FeNi2Ag (P4/mmm)

FeNi2Ag was modelled from FePd2Cu (P4/mmm; itself a constructed crystal) by replacing Cu by Ag, then replacing Pd by Ni.

Structure relaxed by PBEsol in the program VASP. Relaxed separately: the machine-learned potential SevenNet-0.

Computing times, on virtual CPUs of a shared Intel Xeon server
Method | k-points | One run
PBEsol (VASP) | 15×15×6 | not given
SevenNet-0 | n/a | under 1 s on 1 CPU
PBEsol+DMFT (w2dynamics) | 22×22×8 | 11 min on 8 CPUs
One run is the wall time to compute the 4-atom cell from scratch, at fixed geometry with those k-points, plus any analysis of its bands, orbitals and charges, which differs between methods. DMFT's k-points and times are for primitive cells, which can have fewer atoms, and one run covers its bands and all the iterations of its loop.

The anisotropy is the energy with the spins across an axis, as a mean over such directions, less that with them along it. Here that axis is the crystal's main axis of symmetry. It is the spin-orbit part alone, with no dipolar or shape energy, for a perfectly ordered crystal at 0 K, from the magnetic force theorem on a finer k-mesh than the one listed (in the first method, 25×25×9). In tests on 17 metals, PBEsol gave the measured sign for 16, but came within a factor of two for only 10. Bulk FeNi2Ag was computed with parallel spins. At its relaxed geometry under PBEsol, the lower of two antiparallel starts ends within 15 meV per magnetic atom, so the true order is left open.

Property | PBEsol | SevenNet-0
Formation energy (eV/atom) | 0.108 | 0.087
Spin moment per atom (μB) | 0.91 | n/a
Volume per atom (Å³) | 12.17 | 12.98
Magnetocrystalline anisotropy (positive for an easy axis), in meV/atom | −0.040 | n/a
Magnetocrystalline anisotropy per volume (positive for an easy axis), in MJ/m³ | −0.52 | n/a

It has no band gap in PBEsol, and the states at the Fermi level are mainly Ni d and Fe d. Dynamical mean-field theory (PBEsol+DMFT in w2dynamics; U = 6.6 eV and J = 0.82 eV on Fe d; U = 8.5 eV and J = 0.93 eV on Ni d) describes the paramagnet at 600 K. Such results depend on U and J. The paramagnet is a bad metal, in which d electrons of Fe scatter too strongly to form quasiparticles, so it has no mass enhancement. It has unscreened d moments of up to 2.3 μB.

At 0 K, PBEsol finds no imaginary vibration at the zone centre. In PBEsol it is unstable against its elements.

The crystal is tetragonal, P4/mmm (No. 123), with a = 2.626 Å, c = 7.056 Å. Its sites are Fe 1a (0, 0, 0); Ag 1b (0, 0, 1/2); Ni 2h (1/2, 1/2, 0.223).